Relaxed crystal structures

CaLa3Hf2Ru2O12 (P1), relaxed in r2SCAN:
{"group": "P1", "cell": {"a": 5.619, "b": 5.777, "c": 7.987, "alpha": 89.54, "beta": 90.5, "gamma": 89.4}, "sites": [["Ca", "1a", 0.9828, 0.0489, 0.2486], ["La", "1a", 0.5108, 0.5534, 0.2448], ["La", "1a", 0.0151, 0.9533, 0.7561], ["La", "1a", 0.4898, 0.4472, 0.7536], ["Hf", "1a", 0.5, 0.0022, 0.4927], ["Hf", "1a", -0.0001, 0.4968, 0.0066], ["Ru", "1a", 0.5011, -0.0025, -0.0003], ["Ru", "1a", -0.0004, 0.5012, 0.5], ["O", "1a", 0.0882, 0.4601, 0.2546], ["O", "1a", 0.3943, 0.9726, 0.2507], ["O", "1a", 0.9133, 0.5282, 0.7498], ["O", "1a", 0.5953, 0.0232, 0.7445], ["O", "1a", 0.7013, 0.302, 0.0397], ["O", "1a", 0.7957, 0.7929, 0.4476], ["O", "1a", 0.2989, 0.6937, 0.9581], ["O", "1a", 0.2075, 0.2122, 0.5539], ["O", "1a", 0.7006, 0.2919, 0.4501], ["O", "1a", 0.8076, 0.7933, 0.0504], ["O", "1a", 0.2976, 0.713, 0.5528], ["O", "1a", 0.2023, 0.2101, 0.9497]]}

La8ScTi3Ru4O24 (P-1), relaxed in r2SCAN:
{"group": "P-1", "cell": {"a": 11.127, "b": 5.656, "c": 9.705, "alpha": 90.11, "beta": 125.06, "gamma": 89.96}, "sites": [["Sc", "1a", 0, 0, 0], ["Ti", "1d", 0.5, 0, 0], ["Ti", "1g", 0, 0.5, 0.5], ["Ti", "1h", 0.5, 0.5, 0.5], ["Ru", "2i", 0.2524, 0.0011, 0.5049], ["Ru", "2i", 0.2538, 0.5009, -0.0003], ["La", "2i", 0.1193, 0.0451, 0.7481], ["La", "2i", 0.621, 0.0448, 0.7488], ["La", "2i", 0.8777, 0.5452, 0.7473], ["La", "2i", 0.3771, 0.5463, 0.7465], ["O", "2i", 0.6606, 0.4807, 0.7421], ["O", "2i", 0.1606, 0.4816, 0.7408], ["O", "2i", 0.8327, 0.9764, 0.7492], ["O", "2i", 0.3393, 0.9787, 0.7627], ["O", "2i", 0.877, 0.3003, 0.5382], ["O", "2i", 0.3793, 0.3009, 0.5411], ["O", "2i", 0.1288, 0.7931, 0.957], ["O", "2i", 0.6201, 0.7982, 0.9571], ["O", "2i", 0.0821, 0.2959, 0.9536], ["O", "2i", 0.5752, 0.283, 0.9543], ["O", "2i", 0.9214, 0.7818, 0.5408], ["O", "2i", 0.4225, 0.7814, 0.5426]]}

Ba3LaRu2Ta2O12 (Pn-3m), relaxed in r2SCAN:
{"group": "Pn-3m", "origin": 2, "cell": {"a": 8.087}, "sites": [["La", "2a", 0.25, 0.25, 0.25], ["Ba", "6d", 0.25, 0.75, 0.75], ["Ru", "4b", 0, 0, 0], ["Ta", "4c", 0.5, 0.5, 0.5], ["O", "24k", 0.0056, 0.0056, 0.2549]]}

Sr3LaRu2Ta2O12 (P-1), relaxed in r2SCAN:
{"group": "P-1", "cell": {"a": 8.034, "b": 7.948, "c": 7.947, "alpha": 90.07, "beta": 89.96, "gamma": 89.8}, "sites": [["La", "2i", 0.2355, 0.2628, 0.2522], ["Sr", "2i", 0.7358, 0.7612, 0.2502], ["Sr", "2i", 0.7398, 0.2665, 0.2483], ["Sr", "2i", 0.2409, 0.7635, 0.2492], ["Ru", "1a", 0, 0, 0], ["Ru", "1e", 0.5, 0.5, 0], ["Ru", "1f", 0.5, 0, 0.5], ["Ru", "1g", 0, 0.5, 0.5], ["Ta", "1b", 0, 0, 0.5], ["Ta", "1h", 0.5, 0.5, 0.5], ["Ta", "1d", 0.5, 0, 0], ["Ta", "1c", 0, 0.5, 0], ["O", "2i", 0.532, 0.0263, 0.2458], ["O", "2i", 0.0365, 0.5194, 0.2448], ["O", "2i", 0.9745, 0.9691, 0.2542], ["O", "2i", 0.4699, 0.463, 0.2547], ["O", "2i", 0.9757, 0.2534, 0.0312], ["O", "2i", 0.4692, 0.7562, 0.0279], ["O", "2i", 0.7424, 0.5321, 0.4725], ["O", "2i", 0.2436, 0.0348, 0.4637], ["O", "2i", 0.972, 0.244, 0.468], ["O", "2i", 0.4694, 0.7456, 0.4711], ["O", "2i", 0.7575, 0.5312, 0.0279], ["O", "2i", 0.2562, 0.0386, 0.0361]]}

Ba2SrLaRu2Ta2O12 (P42/nnm), relaxed in r2SCAN:
{"group": "P4_2/nnm", "origin": 2, "cell": {"a": 8.047, "c": 8.069}, "sites": [["Ba", "4c", 0.25, 0.25, 0.25], ["Sr", "2a", 0.25, 0.75, 0.25], ["La", "2b", 0.75, 0.25, 0.25], ["Ru", "4e", 0, 0, 0.5], ["Ta", "4f", 0, 0, 0], ["O", "8m", 0.0265, 0.9735, 0.7557], ["O", "16n", 0.0059, 0.745, 0.4821]]}

Ba2CaLaRu2Ta2O12 (P42/nnm), relaxed in r2SCAN:
{"group": "P4_2/nnm", "origin": 2, "cell": {"a": 8.041, "c": 7.997}, "sites": [["Ba", "4c", 0.25, 0.25, 0.25], ["Ca", "2a", 0.25, 0.75, 0.25], ["La", "2b", 0.75, 0.25, 0.25], ["Ru", "4e", 0, 0, 0.5], ["Ta", "4f", 0, 0, 0], ["O", "8m", 0.0318, 0.9682, 0.7558], ["O", "16n", 0.0078, 0.745, 0.4737]]}

HfRu2Ta3O12 (Cmm2), relaxed in r2SCAN:
{"group": "Cmm2", "cell": {"a": 6.849, "b": 6.809, "c": 8.978}, "sites": [["Ru", "2a", 0, 0, 0], ["Ru", "2b", 0, 0.5, 0.5154], ["Hf", "2a", 0, 0, 0.3304], ["Ta", "2a", 0, 0, 0.6754], ["Ta", "2b", 0, 0.5, 0.1763], ["Ta", "2b", 0, 0.5, 0.8272], ["O", "4d", 0.3073, 0, 0.0028], ["O", "4e", 0, 0.1926, 0.5143], ["O", "4d", 0.3039, 0, 0.3344], ["O", "4d", 0.2886, 0, 0.6813], ["O", "4e", 0, 0.2092, 0.1652], ["O", "4e", 0, 0.2091, 0.8346]]}

Ba2SrNdRu2Ta2O12 (P42/nnm), relaxed in r2SCAN:
{"group": "P4_2/nnm", "origin": 2, "cell": {"a": 8.033, "c": 8.056}, "sites": [["Ba", "4c", 0.25, 0.25, 0.25], ["Sr", "2a", 0.25, 0.75, 0.25], ["Nd", "2b", 0.75, 0.25, 0.25], ["Ru", "4e", 0, 0, 0.5], ["Ta", "4f", 0, 0, 0], ["O", "8m", 0.0311, 0.9689, 0.7557], ["O", "16n", 0.0062, 0.745, 0.4796]]}

Ba3LaRu2Ta2O12 (P-4m2), relaxed in r2SCAN:
{"group": "P-4m2", "cell": {"a": 5.729, "c": 8.067}, "sites": [["La", "1a", 0, 0, 0], ["Ba", "1b", 0.5, 0.5, 0], ["Ba", "1c", 0.5, 0.5, 0.5], ["Ba", "1d", 0, 0, 0.5], ["Ru", "2g", 0, 0.5, 0.2487], ["Ta", "2g", 0, 0.5, 0.7519], ["O", "2g", 0, 0.5, 0.9981], ["O", "2g", 0, 0.5, 0.5081], ["O", "8l", 0.2489, 0.2387, 0.2402]]}

Ba2SrLaRu2Nb2O12 (P42/nnm), relaxed in r2SCAN:
{"group": "P4_2/nnm", "origin": 2, "cell": {"a": 8.037, "c": 8.068}, "sites": [["Ba", "4c", 0.25, 0.25, 0.25], ["Sr", "2a", 0.25, 0.75, 0.25], ["La", "2b", 0.75, 0.25, 0.25], ["Ru", "4e", 0, 0, 0.5], ["Nb", "4f", 0, 0, 0], ["O", "8m", 0.0258, 0.9742, 0.7545], ["O", "16n", 0.0059, 0.746, 0.483]]}
